Relaxed crystal structures

BiAuO2 (P21/m), relaxed in HSE06:
{"group": "P2_1/m", "cell": {"a": 6.467, "b": 3.61, "c": 6.798, "beta": 115.86}, "sites": [["Bi", "2e", 0.0557, 0.25, 0.2571], ["Au", "2e", 0.4737, 0.25, 0.8095], ["O", "2e", 0.1288, 0.25, 0.6983], ["O", "2e", 0.8179, 0.25, 0.9155]]}
